Relaxed surfaces of Br19Cs18 (P2/m)

Miller indices refer to the conventional cell with roughly a = 6.0 Å, b = 4.3 Å, c = 112.5 Å, beta = 90.6°. A slab's termination, or an adsorbate's site, needn't be the most stable one. Unless it was free, the lattice is the bulk crystal's, which may come from another functional.

A (001) slab (38 Br and 36 Cs atoms), relaxed in r2SCAN+rVV10:
74
Lattice="4.2707 0 0 0 6.0121 0 0 0 125.8423" pbc="T T F"
Cs 2.135 2.085 8.184
Br 0 5.091 8.157
Br 0 2.085 11.152
Cs 2.135 5.092 11.151
Cs 2.135 2.085 14.174
Br 0 5.091 14.175
Br 0 2.085 17.186
Cs 2.135 5.091 17.187
Cs 2.135 2.085 20.2
Br 0 5.091 20.2
Br 0 2.085 23.214
Cs 2.135 5.091 23.214
Cs 2.135 2.085 26.228
Br 0 5.091 26.228
Br 0 2.084 29.242
Cs 2.135 5.09 29.242
Cs 2.135 2.084 32.256
Br 0 5.09 32.256
Br 0 2.083 35.271
Cs 2.135 5.089 35.271
Cs 2.135 2.083 38.286
Br 0 5.089 38.286
Br 0 2.082 41.301
Cs 2.135 5.088 41.301
Cs 2.135 2.081 44.316
Br 0 5.087 44.317
Br 0 2.08 47.33
Cs 2.135 5.086 47.333
Cs 2.135 2.078 50.343
Br 0 5.084 50.351
Br 0 2.076 53.352
Cs 2.135 5.082 53.374
Cs 2.135 2.073 56.352
Br 0 5.081 56.409
Br 0 2.138 59.312
Cs 2.135 5.08 59.483
Br 0 0.707 61.925
Br 0 5.305 63.917
Cs 2.135 0.932 66.359
Br 0 3.874 66.53
Br 0 0.931 69.433
Cs 2.135 3.939 69.49
Cs 2.135 0.93 72.468
Br 0 3.936 72.49
Br 0 0.928 75.491
Cs 2.135 3.934 75.499
Cs 2.135 0.926 78.509
Br 0 3.932 78.512
Br 0 0.925 81.526
Cs 2.135 3.931 81.527
Cs 2.135 0.924 84.541
Br 0 3.93 84.542
Br 0 0.923 87.556
Cs 2.135 3.929 87.557
Cs 2.135 0.923 90.571
Br 0 3.929 90.571
Br 0 0.922 93.586
Cs 2.135 3.928 93.586
Cs 2.135 0.922 96.601
Br 0 3.928 96.601
Br 0 0.921 99.615
Cs 2.135 3.927 99.615
Cs 2.135 0.921 102.628
Br 0 3.927 102.629
Br 0 0.921 105.642
Cs 2.135 3.927 105.642
Cs 2.135 0.921 108.655
Br 0 3.927 108.656
Br 0 0.921 111.667
Cs 2.135 3.927 111.668
Cs 2.135 0.921 114.691
Br 0 3.927 114.69
Br 0 0.921 117.685
Cs 2.135 3.927 117.658

A (101) slab (76 Br and 72 Cs atoms), relaxed in r2SCAN+rVV10 with the first 88 atoms held:
148
Lattice="4.2707 0 0 0 112.7031 0 0 0 32.2132" pbc="T T F"
Br 0 42.535 12.471
Br 0 87.825 12.592
Cs 2.135 39.529 12.663
Cs 2.135 84.818 12.784
Br 0 36.522 12.855
Cs 2.135 33.516 13.046
Br 0 81.812 12.975
Br 0 30.509 13.238
Cs 2.135 78.805 13.167
Cs 2.135 27.502 13.43
Br 0 75.799 13.359
Br 0 24.496 13.621
Cs 2.135 72.792 13.551
Br 0 69.786 13.743
Cs 2.135 21.489 13.813
Cs 2.135 66.779 13.935
Br 0 18.482 14.004
Br 0 63.772 14.127
Cs 2.135 15.475 14.195
Br 0 108.974 14.19
Cs 2.135 60.766 14.319
Br 0 12.465 14.387
Cs 2.135 106.029 14.448
Br 0 57.759 14.511
Cs 2.135 9.452 14.578
Br 0 103.038 14.636
Cs 2.135 54.753 14.703
Br 0 6.426 14.771
Cs 2.135 100.038 14.827
Br 0 51.746 14.895
Cs 2.135 3.363 14.968
Br 0 97.034 15.018
Cs 2.135 48.74 15.087
Cs 2.135 94.029 15.209
Br 0 45.733 15.279
Br 0 91.022 15.401
Cs 2.135 42.726 15.471
Br 0 111.668 15.458
Cs 2.135 88.016 15.592
Br 0 39.72 15.663
Br 0 85.009 15.784
Cs 2.135 36.713 15.855
Br 0 33.707 16.046
Cs 2.135 82.003 15.975
Cs 2.135 30.7 16.238
Br 0 78.996 16.167
Br 0 27.694 16.43
Cs 2.135 75.99 16.359
Cs 2.135 24.687 16.621
Br 0 72.983 16.551
Cs 2.135 69.977 16.742
Br 0 1.035 16.755
Br 0 21.681 16.813
Br 0 66.97 16.934
Cs 2.135 18.675 17.004
Cs 2.135 63.964 17.126
Br 0 15.669 17.195
Cs 2.135 109.34 17.245
Br 0 60.957 17.318
Cs 2.135 12.665 17.386
Br 0 106.277 17.442
Cs 2.135 57.95 17.511
Br 0 9.665 17.577
Cs 2.135 103.251 17.635
Br 0 54.944 17.703
Cs 2.135 6.674 17.766
Br 0 100.238 17.826
Cs 2.135 51.937 17.895
Br 0 3.729 18.023
Cs 2.135 97.228 18.018
Br 0 48.931 18.087
Br 0 94.221 18.209
Cs 2.135 45.924 18.279
Cs 2.135 91.214 18.4
Br 0 42.918 18.471
Br 0 88.207 18.592
Cs 2.135 39.911 18.663
Cs 2.135 85.201 18.783
Br 0 36.904 18.854
Cs 2.135 33.898 19.046
Br 0 82.194 18.975
Br 0 30.891 19.238
Cs 2.135 79.188 19.167
Cs 2.135 27.885 19.43
Br 0 76.181 19.359
Br 0 24.878 19.621
Cs 2.135 73.174 19.55
Br 0 70.168 19.742
Br 0 108.403 8.26
Cs 2.135 105.491 8.491
Br 0 102.563 8.654
Cs 2.135 99.574 8.845
Br 0 96.609 9.015
Cs 2.135 93.603 9.226
Br 0 90.621 9.4
Br 0 110.909 9.381
Cs 2.135 87.612 9.626
Br 0 84.626 9.796
Cs 2.135 81.612 10.016
Br 0 78.618 10.18
Cs 2.135 75.604 10.399
Br 0 72.605 10.563
Br 0 0.263 10.69
Cs 2.135 69.593 10.783
Br 0 66.592 10.948
Cs 2.135 63.58 11.167
Br 0 60.578 11.332
Cs 2.135 108.843 11.25
Br 0 105.802 11.463
Cs 2.135 57.567 11.551
Cs 2.135 102.786 11.63
Br 0 54.565 11.716
Br 0 99.81 11.816
Cs 2.135 51.554 11.936
Cs 2.135 96.803 12.002
Br 0 48.551 12.099
Br 0 93.821 12.189
Cs 2.135 45.541 12.319
Cs 2.135 90.813 12.386
Cs 2.135 21.887 19.828
Cs 2.135 67.154 19.896
Br 0 18.902 20.02
Br 0 64.157 20.113
Cs 2.135 15.91 20.21
Cs 2.135 61.142 20.278
Br 0 12.93 20.387
Br 0 58.144 20.497
Cs 2.135 9.944 20.606
Br 0 6.966 20.691
Cs 2.135 55.13 20.663
Br 0 52.132 20.881
Cs 2.135 49.117 21.047
Cs 2.135 4.061 21.175
Br 0 46.119 21.265
Cs 2.135 43.103 21.431
Br 0 40.107 21.649
Cs 2.135 37.092 21.814
Br 0 34.096 22.033
Cs 2.135 31.084 22.197
Br 0 28.091 22.417
Cs 2.135 25.087 22.586
Br 0 22.105 22.817
Cs 2.135 19.111 22.986
Br 0 16.142 23.2
Cs 2.135 13.166 23.366
Br 0 10.236 23.567
Br 0 4.476 23.839
Cs 2.135 7.274 23.824
